Relaxed point defects in Ba5BiO7 (C2/m)

Each is one defect in a periodic cell, named by the atoms that it adds and removes. Nearby atoms may have rearranged, and its site needn't be the most stable one. Unless it was free, the lattice is the bulk crystal's, which may come from another functional.

One Ba vacancy (Ba39Bi8O56, net moment 0.8 μB), relaxed in r2SCAN+rVV10:
103
Lattice="8.5217 -8.5871 0.0111 8.5217 8.5871 0.0111 -21.2843 0 14.5029" pbc="T T T"
O 8.522 -6.47 0.011
Bi 8.522 -4.281 0.011
O 8.522 -2.108 0.011
Bi 8.522 0.01 0.011
O 8.522 2.109 0.011
O 4.263 2.186 0.042
Bi 8.522 4.293 0.011
O 8.522 6.473 0.011
Bi 8.522 8.571 0.011
O 12.776 -2.182 0.099
Bi 12.777 -0.002 0.057
Bi 4.269 4.297 0.056
O 6.431 0.006 0.313
O 14.951 -0.019 0.332
O 10.696 4.287 0.288
O 10.681 -4.295 0.351
Ba 6.395 -6.352 1.986
Ba 6.375 -2.233 2.014
Ba 2.168 -2.1 2.05
O 4.516 -4.262 2.099
Ba 10.642 -2.085 2.139
Ba 2.12 2.044 2.074
Ba 10.691 2.097 2.098
Ba 6.41 2.203 2.114
O 8.219 -4.256 2.201
O 0.278 -0.009 2.152
O 3.958 -0.02 2.186
O 8.794 0.014 2.151
O 4.535 4.282 2.204
Ba 6.426 6.398 2.164
O 12.482 0.038 2.297
O 8.239 4.296 2.272
O -2.042 2.015 4.452
O 2.291 -2.477 4.608
O 6.357 -1.951 4.59
O 6.367 1.592 4.637
O 2.03 5.969 4.616
O 2.279 -6.065 4.651
O -2.065 -1.675 4.711
Ba 4.389 -0.164 4.724
Ba 8.284 -0.155 4.701
O 2.03 2.385 4.66
Ba 3.916 4.234 4.747
Ba 4.318 -4.345 4.803
Ba 0.386 -4.231 4.753
Ba -3.933 0.226 4.833
Ba -0.166 0.182 4.816
Ba -0.045 4.133 4.823
O -3.936 -4.34 7.244
Ba -6.525 -2.025 7.211
O -8.373 0.151 7.207
Ba -6.484 1.912 7.218
O -4.213 4.911 7.249
Ba -2.12 -6.394 7.263
O -0.305 -4.34 7.281
Ba -2.12 -2.449 7.263
Ba 2.284 -2.025 7.315
O -4.826 -0.018 7.251
O 0.585 -0.018 7.275
O 4.132 0.151 7.319
Ba 2.243 1.912 7.307
O -0.028 4.911 7.276
Ba -2.12 6.352 7.263
Ba -8.558 -4.345 9.723
Ba -4.075 0.182 9.709
Ba -0.308 0.226 9.693
Ba -4.196 4.133 9.702
Ba -4.627 -4.231 9.773
O -2.176 -1.675 9.814
Ba -12.524 -0.155 9.825
Ba -8.63 -0.164 9.801
Ba -8.157 4.234 9.778
O -6.52 -6.065 9.875
O -6.532 -2.477 9.917
O -10.598 -1.951 9.935
O -10.608 1.592 9.888
O -6.271 2.385 9.865
O -6.271 5.969 9.909
O -2.199 2.015 10.073
O -16.723 0.038 12.228
O -12.46 -4.256 12.324
O -8.199 -0.02 12.339
O -12.48 4.296 12.253
O -8.776 4.282 12.321
O -8.757 -4.262 12.426
Ba -14.882 -2.085 12.387
O -13.034 0.014 12.374
O -4.519 -0.009 12.373
Ba -14.932 2.097 12.427
Ba -10.651 2.203 12.411
Ba -10.667 6.398 12.361
Ba -10.636 -6.352 12.539
Ba -10.616 -2.233 12.511
Ba -6.409 -2.1 12.475
Ba -6.361 2.044 12.451
O -14.922 -4.295 14.174
O -19.192 -0.019 14.194
O -10.672 0.006 14.212
O -14.937 4.287 14.237
O -17.016 -2.182 14.427
Bi -17.018 -0.002 14.469
O -8.504 2.186 14.483
Bi -8.51 4.297 14.469
